Relaxed structures from a DFT study of a vacancy of Mo in free-standing monolayer 2H-MoS2

They can include metastable forms and reference structures, such as a clean host or a free molecule. Learned potentials proposed many of the starting structures, and made any amorphous part.

A slab (Mo35S72, charge -1, net moment 1 μB), relaxed in HSE06:
107
Lattice="18.902 0 0 -9.451 16.3696 0 0 0 19" pbc="T T F"
S 15.75 1.895 7.931
S 6.265 12.669 7.885
S 9.517 12.693 7.932
S 4.653 15.461 7.884
S 7.873 15.458 7.878
S 6.268 1.814 8.029
S 9.428 1.823 8.01
S 12.58 1.836 7.982
S -0.016 1.948 8.022
S 4.705 4.521 8.029
S 7.859 4.537 8.021
S -1.587 4.633 7.997
S 1.573 4.592 8.027
S 11.012 4.551 8.011
S 14.163 4.568 8.002
S -3.153 7.3 8.006
S 0.001 7.307 8.006
S 3.148 7.28 8.009
S 6.293 7.254 8.01
S 9.448 7.261 8.011
S 12.598 7.273 8.016
S -4.705 9.988 8.007
S -1.567 10.008 8.005
S 1.572 10.004 7.993
S 4.713 9.978 7.976
S 7.88 9.976 7.982
S 11.038 9.981 8.002
S -6.232 12.678 7.997
S -3.122 12.716 8.006
S 0 12.729 7.993
S 3.132 12.721 7.96
S -7.772 15.381 8.023
S -4.687 15.435 8.027
S -1.572 15.456 8.009
S 1.546 15.462 7.976
S 3.071 1.773 8.071
Mo 15.682 0.019 9.379
Mo 7.857 13.571 9.379
Mo 11.015 2.727 9.547
Mo 14.173 2.73 9.523
Mo -1.588 2.809 9.517
Mo 4.724 8.188 9.549
Mo 7.87 8.175 9.547
Mo 0.011 10.919 9.548
Mo 3.155 10.915 9.525
Mo 6.289 10.903 9.5
Mo 9.45 10.909 9.523
Mo -7.812 13.59 9.518
Mo 1.58 13.644 9.525
Mo 4.736 13.647 9.464
Mo 0.002 16.366 9.549
Mo 3.136 16.365 9.5
Mo 4.687 2.706 9.583
Mo 7.857 2.721 9.567
Mo 1.503 2.792 9.593
Mo 6.286 5.443 9.567
Mo 9.44 5.45 9.563
Mo -3.165 5.494 9.553
Mo -0.007 5.51 9.562
Mo 3.152 5.479 9.569
Mo 12.592 5.455 9.559
Mo -4.722 8.186 9.562
Mo -1.573 8.203 9.56
Mo 1.578 8.204 9.555
Mo 11.02 8.177 9.559
Mo -6.276 10.881 9.553
Mo -3.133 10.906 9.56
Mo -4.683 13.608 9.562
Mo -1.557 13.634 9.555
Mo -6.281 16.275 9.593
Mo -3.13 16.36 9.569
S 8.542 15.845 9.745
S 15.786 1.771 11.028
S 3.186 12.752 11.047
S 6.33 12.772 11.004
S 9.427 12.785 11.028
S 4.775 15.465 11.004
S 3.078 1.777 11.113
S 6.281 1.809 11.12
S 9.449 1.813 11.102
S 12.608 1.801 11.068
S -0.033 1.974 11.122
S 4.707 4.535 11.119
S 7.864 4.54 11.114
S 11.02 4.538 11.105
S 14.174 4.533 11.092
S -1.598 4.595 11.096
S 1.568 4.617 11.12
S -3.151 7.292 11.112
S 0.002 7.312 11.114
S 3.154 7.301 11.109
S 6.295 7.276 11.102
S 9.44 7.274 11.105
S 12.596 7.272 11.107
S -4.711 9.994 11.112
S -1.557 10.014 11.107
S 1.593 10.025 11.094
S 4.733 10.022 11.078
S 7.863 10.018 11.068
S 11.013 10.008 11.092
S -6.27 12.688 11.096
S -3.117 12.715 11.114
S 0.028 12.736 11.094
S -7.758 15.353 11.122
S -4.669 15.418 11.12
S -1.551 15.451 11.109
S 1.595 15.457 11.078

A slab (Mo35S72, charge +2, net moment 2 μB), relaxed in rev-vdW-DF2:
107
Lattice="19.0201 0 0 -9.5101 16.4719 0 0 0 19" pbc="T T F"
S 3.157 1.823 7.934
S 6.342 1.835 7.928
S 9.51 1.836 7.928
S 12.678 1.836 7.928
S 15.862 1.824 7.933
S -1.586 4.599 7.929
S 1.587 4.598 7.929
S 4.76 4.575 7.93
S 7.927 4.577 7.929
S 11.093 4.577 7.929
S 14.26 4.575 7.93
S -3.174 7.324 7.931
S 0 7.329 7.928
S 3.174 7.324 7.931
S 6.344 7.319 7.93
S 9.51 7.319 7.93
S 12.676 7.319 7.93
S -4.754 10.061 7.93
S -1.585 10.066 7.931
S 1.585 10.066 7.931
S 4.754 10.061 7.93
S 7.929 10.062 7.93
S 11.092 10.062 7.93
S -6.32 12.797 7.928
S -3.163 12.807 7.927
S 0 12.811 7.93
S 3.163 12.807 7.926
S 6.321 12.797 7.927
S 9.51 12.824 7.932
S -4.735 15.547 7.927
S 4.734 15.547 7.925
S -1.58 15.558 7.928
S 1.58 15.558 7.928
S 0 1.829 7.991
S -7.923 15.554 7.986
S 7.917 15.551 7.981
Mo 6.349 0.008 9.499
Mo 9.51 0.005 9.498
Mo 12.671 0.008 9.498
Mo 4.749 2.742 9.5
Mo 7.926 2.748 9.499
Mo 11.094 2.748 9.499
Mo 14.271 2.742 9.5
Mo -1.576 2.773 9.501
Mo 1.576 2.773 9.502
Mo 0 5.504 9.502
Mo 3.181 5.494 9.501
Mo 6.343 5.49 9.5
Mo 9.51 5.491 9.5
Mo 12.677 5.49 9.5
Mo 15.839 5.494 9.501
Mo -1.586 8.237 9.501
Mo 1.586 8.237 9.501
Mo 4.759 8.233 9.501
Mo 7.927 8.234 9.501
Mo 11.093 8.234 9.501
Mo 14.261 8.233 9.501
Mo -3.17 10.98 9.501
Mo 0 10.981 9.5
Mo 3.17 10.98 9.5
Mo 6.343 10.97 9.5
Mo 9.51 10.988 9.501
Mo 12.678 10.97 9.501
Mo -7.896 13.72 9.499
Mo -4.744 13.72 9.5
Mo -1.584 13.727 9.499
Mo 1.584 13.727 9.499
Mo 4.744 13.72 9.499
Mo 7.896 13.72 9.498
Mo -6.32 16.45 9.501
Mo 6.32 16.45 9.499
S 0 1.839 11.02
S -7.921 15.556 11.013
S 7.926 15.559 11.008
S 3.159 1.824 11.068
S 6.343 1.835 11.07
S 9.51 1.835 11.069
S 12.678 1.835 11.069
S 15.861 1.823 11.067
S -1.587 4.598 11.074
S 1.587 4.599 11.074
S 4.761 4.574 11.071
S 7.928 4.576 11.071
S 11.093 4.576 11.07
S 14.259 4.574 11.071
S -3.174 7.324 11.072
S 0 7.33 11.074
S 3.174 7.324 11.072
S 6.345 7.318 11.072
S 9.51 7.318 11.071
S 12.676 7.318 11.072
S -4.754 10.062 11.072
S -1.585 10.067 11.071
S 1.585 10.067 11.07
S 4.754 10.062 11.071
S 7.928 10.062 11.071
S 11.092 10.062 11.072
S -6.322 12.799 11.073
S -3.163 12.808 11.073
S 0 12.812 11.069
S 3.162 12.808 11.072
S 6.321 12.799 11.071
S 9.51 12.826 11.067
S -4.733 15.547 11.072
S 4.734 15.547 11.071
S -1.58 15.559 11.069
S 1.58 15.559 11.069

A slab (Mo80S162, charge +2, net moment 2 μB), relaxed in r2SCAN+rVV10:
242
Lattice="28.5506 0 0 -14.2753 24.7256 0 0 0 19" pbc="T T F"
S 3.157 1.823 7.949
S 6.348 1.838 7.941
S 9.521 1.836 7.942
S 12.691 1.835 7.943
S 15.86 1.835 7.943
S 19.03 1.836 7.944
S 22.203 1.838 7.943
S 25.392 1.823 7.95
S -1.59 4.609 7.942
S 1.588 4.607 7.94
S 4.765 4.579 7.941
S 7.937 4.582 7.942
S 11.107 4.582 7.942
S 14.276 4.582 7.943
S 17.445 4.582 7.944
S 20.614 4.583 7.945
S 23.785 4.579 7.945
S -3.179 7.333 7.946
S -0.001 7.34 7.942
S 3.178 7.333 7.943
S 6.35 7.328 7.943
S 9.521 7.328 7.943
S 12.691 7.327 7.943
S 15.86 7.327 7.944
S 19.03 7.328 7.945
S 22.2 7.327 7.946
S -4.763 10.075 7.946
S -1.589 10.076 7.945
S 1.588 10.077 7.944
S 4.763 10.075 7.943
S 7.935 10.073 7.943
S 11.106 10.072 7.943
S 14.276 10.072 7.944
S 17.446 10.072 7.945
S 20.616 10.073 7.946
S -6.347 12.819 7.946
S -3.174 12.82 7.946
S 0 12.821 7.945
S 3.174 12.821 7.945
S 6.347 12.819 7.944
S 9.52 12.818 7.944
S 12.69 12.817 7.944
S 15.861 12.816 7.945
S 19.031 12.818 7.946
S -7.932 15.563 7.946
S -4.76 15.566 7.946
S -1.587 15.567 7.946
S 1.586 15.568 7.945
S 4.759 15.566 7.944
S 7.932 15.563 7.944
S 11.105 15.562 7.944
S 14.276 15.561 7.945
S 17.446 15.562 7.946
S -9.514 18.306 7.946
S -6.343 18.311 7.945
S -3.172 18.315 7.945
S 0 18.316 7.945
S 3.172 18.315 7.945
S 6.343 18.312 7.944
S 9.514 18.306 7.944
S 12.693 18.309 7.944
S 15.858 18.309 7.945
S -11.079 21.044 7.941
S 11.08 21.046 7.941
S -7.919 21.055 7.942
S -4.755 21.062 7.944
S -1.585 21.064 7.944
S 1.585 21.064 7.944
S 4.755 21.063 7.944
S 7.92 21.056 7.942
S 14.275 21.079 7.95
S -9.491 23.797 7.939
S -6.335 23.812 7.943
S -3.169 23.813 7.943
S 0 23.813 7.943
S 3.169 23.813 7.943
S 6.336 23.812 7.944
S 9.491 23.798 7.941
S -0.002 1.848 7.994
S -12.675 23.8 7.992
S 12.673 23.8 7.994
Mo 6.356 0.007 9.498
Mo 9.522 0.004 9.499
Mo 12.69 0.004 9.499
Mo 15.86 0.004 9.5
Mo 19.029 0.004 9.5
Mo 22.195 0.007 9.5
Mo 4.753 2.744 9.498
Mo 23.797 2.744 9.501
Mo -1.575 2.786 9.5
Mo 1.575 2.786 9.5
Mo 7.934 2.751 9.498
Mo 11.105 2.751 9.499
Mo 14.275 2.751 9.5
Mo 17.445 2.751 9.5
Mo 20.617 2.751 9.501
Mo 0 5.512 9.5
Mo 3.184 5.501 9.499
Mo 6.349 5.495 9.499
Mo 9.521 5.497 9.499
Mo 12.691 5.497 9.5
Mo 15.86 5.497 9.501
Mo 19.03 5.497 9.501
Mo 22.201 5.495 9.502
Mo 25.366 5.501 9.502
Mo -1.589 8.245 9.502
Mo 1.589 8.245 9.5
Mo 4.765 8.244 9.5
Mo 7.935 8.242 9.5
Mo 11.106 8.242 9.5
Mo 14.275 8.242 9.501
Mo 17.445 8.242 9.502
Mo 20.615 8.242 9.502
Mo 23.786 8.244 9.503
Mo -3.175 10.989 9.502
Mo 0 10.989 9.501
Mo 3.175 10.989 9.501
Mo 6.349 10.988 9.5
Mo 9.52 10.987 9.5
Mo 12.69 10.987 9.501
Mo 15.86 10.987 9.502
Mo 19.031 10.987 9.503
Mo 22.202 10.988 9.503
Mo -4.761 13.735 9.503
Mo -1.587 13.736 9.502
Mo 1.587 13.736 9.501
Mo 4.761 13.735 9.501
Mo 7.933 13.733 9.5
Mo 11.105 13.733 9.501
Mo 14.275 13.732 9.502
Mo 17.445 13.733 9.503
Mo 20.617 13.733 9.503
Mo -6.346 16.481 9.502
Mo -3.173 16.483 9.502
Mo 0 16.484 9.501
Mo 3.173 16.483 9.501
Mo 6.346 16.481 9.5
Mo 9.518 16.477 9.501
Mo 12.691 16.479 9.501
Mo 15.86 16.479 9.502
Mo 19.032 16.477 9.503
Mo -7.929 19.227 9.501
Mo -4.759 19.231 9.501
Mo -1.586 19.232 9.501
Mo 1.586 19.232 9.5
Mo 4.759 19.231 9.5
Mo 7.929 19.227 9.5
Mo 11.104 19.217 9.501
Mo 14.275 19.237 9.501
Mo 17.447 19.217 9.502
Mo -12.65 21.968 9.499
Mo -9.502 21.97 9.5
Mo -6.34 21.979 9.5
Mo -3.171 21.981 9.5
Mo 0 21.981 9.5
Mo 3.171 21.981 9.5
Mo 6.34 21.979 9.5
Mo 9.502 21.97 9.501
Mo 12.65 21.969 9.501
Mo -11.075 24.696 9.5
Mo 11.075 24.696 9.501
S 0.001 1.85 11.007
S -12.673 23.803 11.005
S 12.676 23.802 11.006
S 3.158 1.823 11.05
S 6.348 1.838 11.056
S 9.521 1.836 11.056
S 12.69 1.835 11.056
S 15.86 1.835 11.057
S 19.03 1.836 11.057
S 22.203 1.837 11.058
S 25.394 1.823 11.051
S -1.588 4.607 11.061
S 1.59 4.608 11.059
S 4.766 4.578 11.056
S 7.937 4.582 11.056
S 11.106 4.582 11.056
S 14.275 4.581 11.057
S 17.444 4.581 11.058
S 20.614 4.582 11.058
S 23.785 4.578 11.059
S -3.179 7.333 11.059
S 0.001 7.339 11.06
S 3.179 7.332 11.056
S 6.351 7.327 11.056
S 9.521 7.327 11.057
S 12.69 7.327 11.057
S 15.86 7.327 11.058
S 19.029 7.327 11.059
S 22.2 7.327 11.059
S -4.763 10.075 11.059
S -1.588 10.076 11.058
S 1.589 10.076 11.057
S 4.763 10.074 11.057
S 7.934 10.072 11.057
S 11.105 10.072 11.058
S 14.275 10.071 11.058
S 17.445 10.072 11.059
S 20.616 10.073 11.059
S -6.347 12.819 11.059
S -3.174 12.821 11.058
S 0 12.821 11.057
S 3.174 12.82 11.057
S 6.347 12.819 11.057
S 9.519 12.817 11.057
S 12.69 12.816 11.058
S 15.86 12.816 11.059
S 19.031 12.818 11.059
S -7.932 15.564 11.059
S -4.759 15.567 11.058
S -1.586 15.568 11.058
S 1.587 15.568 11.057
S 4.76 15.566 11.057
S 7.932 15.563 11.057
S 11.105 15.562 11.058
S 14.275 15.561 11.059
S 17.445 15.562 11.059
S -9.514 18.307 11.058
S -6.343 18.312 11.058
S -3.172 18.316 11.057
S 0 18.316 11.057
S 3.172 18.315 11.056
S 6.343 18.312 11.057
S 9.514 18.306 11.057
S 12.693 18.309 11.058
S 15.858 18.309 11.059
S -11.08 21.047 11.06
S 11.08 21.046 11.06
S -7.919 21.057 11.059
S -4.755 21.064 11.057
S -1.585 21.065 11.056
S 1.585 21.064 11.056
S 4.755 21.063 11.057
S 7.919 21.056 11.059
S 14.276 21.08 11.051
S -9.49 23.798 11.058
S -6.336 23.813 11.055
S -3.169 23.813 11.056
S 0 23.813 11.056
S 3.169 23.813 11.057
S 6.336 23.812 11.057
S 9.49 23.798 11.06

A slab (Mo35S72, charge +1, net moment 1 μB), relaxed in rev-vdW-DF2:
107
Lattice="19.0201 0 0 -9.5101 16.4719 0 0 0 19" pbc="T T F"
S 3.171 1.833 7.926
S 6.35 1.838 7.926
S 9.519 1.835 7.928
S 12.691 1.831 7.928
S 15.884 1.804 7.94
S -1.578 4.581 7.934
S 1.596 4.601 7.928
S 4.767 4.58 7.927
S 7.935 4.58 7.927
S 11.102 4.577 7.927
S 14.273 4.566 7.929
S -3.171 7.32 7.928
S -0.002 7.325 7.926
S 3.173 7.325 7.927
S 6.348 7.323 7.929
S 9.516 7.323 7.927
S 12.681 7.319 7.929
S -4.758 10.065 7.927
S -1.591 10.064 7.929
S 1.577 10.063 7.928
S 4.746 10.057 7.926
S 7.929 10.069 7.927
S 11.092 10.072 7.927
S -6.335 12.816 7.93
S -3.171 12.81 7.925
S -0.008 12.808 7.927
S 3.151 12.801 7.923
S 6.309 12.783 7.933
S 9.503 12.841 7.932
S 4.724 15.543 7.935
S 7.849 15.502 7.914
S -4.737 15.555 7.925
S -1.582 15.558 7.926
S 1.574 15.553 7.925
S 0.033 1.834 7.963
S -7.924 15.588 7.968
Mo 6.35 0.01 9.495
Mo 9.509 0.002 9.496
Mo 12.661 0.001 9.496
Mo -1.542 2.74 9.5
Mo 4.759 2.748 9.496
Mo 11.105 2.748 9.497
Mo 14.286 2.733 9.498
Mo 1.586 2.771 9.496
Mo 7.934 2.751 9.496
Mo 0.005 5.501 9.498
Mo 3.186 5.499 9.497
Mo 6.35 5.494 9.497
Mo 9.519 5.493 9.497
Mo 12.686 5.487 9.498
Mo 15.848 5.49 9.499
Mo -4.756 8.235 9.497
Mo -1.587 8.234 9.498
Mo 1.583 8.235 9.497
Mo 4.757 8.233 9.497
Mo 7.933 8.239 9.497
Mo 11.096 8.239 9.497
Mo -3.175 10.982 9.497
Mo -0.007 10.979 9.497
Mo 3.16 10.975 9.497
Mo 6.331 10.96 9.497
Mo 9.51 10.999 9.496
Mo 12.676 10.98 9.496
Mo -4.749 13.728 9.496
Mo -1.59 13.727 9.496
Mo 1.575 13.722 9.496
Mo 4.726 13.708 9.497
Mo 7.883 13.742 9.494
Mo -7.914 13.759 9.495
Mo 6.343 16.422 9.501
Mo -6.325 16.464 9.494
S 0.035 1.838 11.035
S -7.934 15.591 11.012
S 3.171 1.833 11.064
S 6.349 1.837 11.065
S 9.518 1.834 11.065
S 12.689 1.829 11.066
S 15.881 1.806 11.06
S -1.577 4.582 11.064
S 1.596 4.6 11.067
S 4.767 4.579 11.067
S 7.935 4.579 11.066
S 11.102 4.576 11.067
S 14.272 4.567 11.067
S -3.172 7.321 11.067
S -0.001 7.325 11.07
S 3.173 7.325 11.068
S 6.348 7.323 11.066
S 9.516 7.323 11.067
S 12.68 7.319 11.066
S -4.759 10.066 11.066
S -1.591 10.065 11.066
S 1.577 10.063 11.067
S 4.746 10.057 11.068
S 7.93 10.07 11.067
S 11.092 10.073 11.065
S -6.336 12.817 11.061
S -3.171 12.811 11.068
S -0.008 12.809 11.066
S 3.151 12.801 11.07
S 6.311 12.785 11.06
S 9.502 12.844 11.057
S 4.72 15.542 11.06
S 7.843 15.503 11.086
S -4.738 15.556 11.064
S -1.583 15.559 11.065
S 1.574 15.553 11.067

A slab (Mo80S162, charge +1, net moment 1 μB), relaxed in r2SCAN+rVV10:
242
Lattice="28.5506 0 0 -14.2753 24.7256 0 0 0 19" pbc="T T F"
S 12.565 23.731 7.89
S 0.023 1.823 8.036
S 3.162 1.828 8.004
S 6.348 1.839 7.984
S 9.521 1.836 7.978
S 12.692 1.835 7.972
S 15.862 1.834 7.968
S 19.035 1.833 7.964
S 22.213 1.832 7.958
S 25.415 1.811 7.96
S -1.574 4.597 7.978
S 1.597 4.596 7.986
S 4.768 4.578 7.981
S 7.939 4.582 7.977
S 11.109 4.582 7.972
S 14.28 4.581 7.969
S 17.451 4.58 7.966
S 20.625 4.579 7.965
S 23.803 4.572 7.966
S -3.17 7.326 7.974
S 0.005 7.335 7.975
S 3.18 7.333 7.976
S 6.352 7.327 7.974
S 9.524 7.328 7.971
S 12.695 7.328 7.969
S 15.866 7.327 7.967
S 19.038 7.326 7.968
S 22.21 7.322 7.97
S -4.759 10.072 7.973
S -1.587 10.073 7.975
S 1.587 10.075 7.974
S 4.762 10.075 7.971
S 7.935 10.073 7.969
S 11.108 10.074 7.967
S 14.28 10.074 7.967
S 17.451 10.074 7.968
S 20.621 10.072 7.971
S -6.347 12.82 7.973
S -3.176 12.819 7.974
S -0.004 12.819 7.973
S 3.169 12.819 7.97
S 6.344 12.818 7.967
S 9.519 12.819 7.966
S 12.693 12.821 7.965
S 15.864 12.822 7.967
S 19.034 12.821 7.971
S -7.934 15.569 7.974
S -4.763 15.568 7.975
S -1.592 15.566 7.974
S 1.579 15.565 7.971
S 4.751 15.562 7.967
S 7.925 15.56 7.963
S 11.105 15.566 7.963
S 14.278 15.569 7.964
S 17.446 15.572 7.971
S -9.518 18.319 7.976
S -6.348 18.316 7.977
S -3.178 18.315 7.976
S -0.008 18.313 7.972
S 3.161 18.31 7.967
S 6.331 18.305 7.963
S 9.501 18.298 7.958
S 12.693 18.317 7.958
S 15.86 18.324 7.968
S 7.9 21.044 7.952
S 11.061 21.025 7.952
S -11.087 21.068 7.98
S -7.925 21.064 7.979
S -4.76 21.065 7.978
S -1.591 21.063 7.974
S 1.577 21.06 7.969
S 4.742 21.056 7.963
S 14.276 21.1 7.963
S -9.5 23.811 7.989
S -6.339 23.815 7.982
S -3.172 23.813 7.976
S -0.004 23.811 7.971
S 3.163 23.809 7.965
S 6.324 23.804 7.958
S 9.467 23.789 7.952
S -12.705 23.847 8.056
Mo 6.359 0.01 9.542
Mo 9.523 0.005 9.535
Mo 12.691 0.003 9.529
Mo 15.859 0.002 9.524
Mo 19.026 -0.002 9.519
Mo 22.183 -0.002 9.512
Mo 17.451 2.749 9.522
Mo 20.627 2.746 9.518
Mo 23.814 2.732 9.514
Mo -1.54 2.754 9.518
Mo 4.762 2.75 9.546
Mo 7.938 2.754 9.536
Mo 11.109 2.752 9.53
Mo 14.28 2.75 9.526
Mo -3.173 5.494 9.53
Mo 0.008 5.511 9.536
Mo 3.191 5.507 9.536
Mo 6.354 5.498 9.534
Mo 9.525 5.499 9.53
Mo 12.696 5.498 9.526
Mo 15.867 5.496 9.524
Mo 19.039 5.493 9.522
Mo 22.213 5.486 9.523
Mo -4.757 8.239 9.528
Mo -1.584 8.243 9.532
Mo 1.59 8.247 9.532
Mo 4.767 8.247 9.53
Mo 7.938 8.245 9.528
Mo 11.11 8.245 9.525
Mo 14.281 8.244 9.524
Mo 17.451 8.242 9.524
Mo 20.623 8.238 9.525
Mo -6.346 10.987 9.528
Mo -3.174 10.988 9.53
Mo -0.001 10.989 9.53
Mo 3.174 10.99 9.528
Mo 6.349 10.99 9.525
Mo 9.522 10.99 9.523
Mo 12.694 10.991 9.522
Mo 15.864 10.99 9.523
Mo 19.034 10.988 9.526
Mo -4.762 13.735 9.53
Mo -1.59 13.735 9.53
Mo 1.583 13.734 9.528
Mo 4.757 13.734 9.524
Mo 7.931 13.733 9.522
Mo 11.106 13.736 9.52
Mo 14.277 13.738 9.522
Mo 17.446 13.738 9.525
Mo 20.617 13.736 9.529
Mo -9.52 16.486 9.53
Mo -6.349 16.484 9.532
Mo -3.177 16.483 9.531
Mo -0.005 16.482 9.528
Mo 3.167 16.48 9.524
Mo 6.339 16.477 9.521
Mo 9.511 16.475 9.518
Mo 12.691 16.487 9.518
Mo 15.858 16.49 9.524
Mo -7.932 19.233 9.535
Mo -4.762 19.232 9.533
Mo -1.591 19.231 9.53
Mo 1.579 19.229 9.525
Mo 4.748 19.225 9.521
Mo 7.916 19.22 9.516
Mo 11.09 19.208 9.512
Mo 17.444 19.231 9.532
Mo 14.271 19.252 9.515
Mo -12.665 22.006 9.527
Mo -9.505 21.979 9.54
Mo -6.342 21.981 9.537
Mo -3.173 21.981 9.532
Mo -0.004 21.979 9.527
Mo 3.164 21.977 9.522
Mo 6.329 21.97 9.516
Mo 9.481 21.956 9.505
Mo 12.635 21.993 9.492
Mo 11.096 24.668 9.488
Mo 1.583 2.78 9.563
Mo -11.079 24.711 9.56
S 25.415 1.794 11.049
S 12.631 23.77 11.045
S 3.176 1.835 11.11
S 6.358 1.841 11.099
S 9.527 1.838 11.09
S 12.696 1.836 11.085
S 15.866 1.834 11.08
S 19.039 1.831 11.075
S 22.217 1.827 11.071
S 0.037 1.87 11.088
S -1.579 4.585 11.084
S 1.6 4.622 11.099
S 4.772 4.588 11.096
S 7.943 4.587 11.09
S 11.113 4.584 11.085
S 14.282 4.582 11.081
S 17.453 4.579 11.079
S 20.624 4.574 11.077
S 23.798 4.56 11.078
S -3.173 7.325 11.086
S 0.003 7.339 11.092
S 3.183 7.34 11.089
S 6.355 7.333 11.086
S 9.526 7.332 11.084
S 12.696 7.33 11.081
S 15.866 7.327 11.08
S 19.037 7.324 11.08
S 22.208 7.318 11.081
S -4.761 10.071 11.085
S -1.588 10.075 11.087
S 1.589 10.078 11.086
S 4.764 10.079 11.084
S 7.938 10.077 11.081
S 11.109 10.077 11.08
S 14.279 10.075 11.079
S 17.449 10.073 11.081
S 20.619 10.07 11.082
S -6.348 12.819 11.085
S -3.176 12.819 11.086
S -0.002 12.821 11.085
S 3.172 12.821 11.083
S 6.346 12.821 11.08
S 9.521 12.822 11.077
S 12.692 12.822 11.077
S 15.861 12.822 11.08
S 19.031 12.82 11.083
S -7.936 15.567 11.086
S -4.762 15.566 11.087
S -1.59 15.567 11.086
S 1.583 15.566 11.083
S 4.755 15.565 11.079
S 7.927 15.563 11.077
S 11.105 15.569 11.074
S 14.273 15.57 11.077
S 17.441 15.57 11.082
S -9.521 18.314 11.088
S -6.347 18.314 11.089
S -3.175 18.314 11.087
S -0.004 18.314 11.084
S 3.166 18.312 11.08
S 6.335 18.308 11.076
S 9.505 18.303 11.073
S 12.689 18.321 11.072
S 15.848 18.324 11.079
S 7.909 21.049 11.073
S 11.071 21.04 11.054
S -11.097 21.063 11.09
S -7.923 21.059 11.096
S -4.756 21.063 11.091
S -1.587 21.063 11.086
S 1.582 21.061 11.081
S 4.748 21.057 11.076
S 14.259 21.103 11.056
S -12.656 23.82 11.082
S -9.483 23.802 11.104
S -6.331 23.813 11.095
S -3.166 23.813 11.089
S 0.001 23.812 11.083
S 3.168 23.809 11.078
S 6.332 23.804 11.073
S 9.487 23.792 11.052

A slab (Mo35S72), relaxed in rev-vdW-DF2:
107
Lattice="19.0201 0 0 -9.5101 16.4719 0 0 0 19" pbc="T T F"
S 3.144 1.812 7.94
S 6.336 1.834 7.93
S 9.513 1.833 7.938
S 12.688 1.83 7.945
S 0.024 1.877 7.948
S 1.592 4.607 7.944
S 4.751 4.572 7.937
S 7.925 4.576 7.934
S 11.097 4.574 7.938
S 14.267 4.567 7.94
S -3.17 7.326 7.934
S 0 7.33 7.934
S 3.169 7.326 7.935
S 6.341 7.319 7.934
S 9.511 7.32 7.933
S 12.679 7.318 7.937
S -4.749 10.06 7.932
S -1.583 10.066 7.934
S 1.583 10.065 7.934
S 4.747 10.061 7.93
S 7.929 10.069 7.928
S 11.093 10.07 7.932
S -6.314 12.785 7.932
S -3.159 12.804 7.927
S 0.002 12.809 7.934
S 3.16 12.807 7.932
S 6.324 12.804 7.941
S 9.501 12.844 7.935
S -7.876 15.502 7.911
S -4.739 15.55 7.934
S -1.575 15.554 7.929
S 1.582 15.555 7.938
S 4.724 15.551 7.947
S 7.863 15.551 7.938
S 15.883 1.819 7.956
S -1.585 4.586 7.951
Mo 6.356 0.002 9.494
Mo 9.51 -0.001 9.504
Mo 12.663 0.002 9.514
Mo 4.741 2.737 9.5
Mo 7.922 2.747 9.502
Mo 11.098 2.747 9.508
Mo 14.28 2.737 9.513
Mo -1.547 2.756 9.537
Mo 1.549 2.756 9.488
Mo 0 5.512 9.509
Mo 3.18 5.503 9.509
Mo 6.34 5.488 9.502
Mo 9.51 5.491 9.503
Mo 12.681 5.487 9.506
Mo 15.84 5.503 9.505
Mo -4.754 8.236 9.504
Mo -1.584 8.24 9.505
Mo 1.584 8.24 9.506
Mo 4.754 8.236 9.502
Mo 7.928 8.238 9.499
Mo 11.093 8.238 9.501
Mo -3.166 10.98 9.501
Mo 0 10.981 9.503
Mo 3.165 10.979 9.502
Mo 6.333 10.966 9.496
Mo 9.51 10.999 9.496
Mo 12.686 10.967 9.502
Mo -4.736 13.716 9.495
Mo -1.582 13.724 9.5
Mo 1.581 13.724 9.506
Mo 4.735 13.715 9.506
Mo -7.897 13.754 9.47
Mo 7.895 13.753 9.518
Mo -6.348 16.435 9.512
Mo 6.348 16.433 9.496
S 3.141 1.816 11.06
S 6.334 1.828 11.066
S 9.507 1.832 11.071
S 12.683 1.832 11.081
S 15.873 1.808 11.075
S -0.023 1.895 11.089
S -1.594 4.611 11.074
S 1.588 4.591 11.068
S 4.756 4.568 11.073
S 7.925 4.575 11.071
S 11.094 4.577 11.074
S 14.267 4.573 11.076
S -3.172 7.329 11.075
S 0 7.333 11.079
S 3.172 7.329 11.076
S 6.343 7.321 11.068
S 9.509 7.323 11.069
S 12.677 7.322 11.07
S -4.75 10.063 11.073
S -1.584 10.068 11.072
S 1.583 10.068 11.073
S 4.751 10.063 11.07
S 7.929 10.073 11.064
S 11.089 10.072 11.068
S -6.33 12.807 11.055
S -3.163 12.808 11.071
S -0.003 12.81 11.072
S 3.16 12.804 11.077
S 6.318 12.786 11.065
S 9.518 12.846 11.054
S -4.725 15.548 11.058
S 4.738 15.547 11.07
S 7.882 15.503 11.082
S -7.875 15.557 11.053
S -1.582 15.554 11.07
S 1.575 15.553 11.078
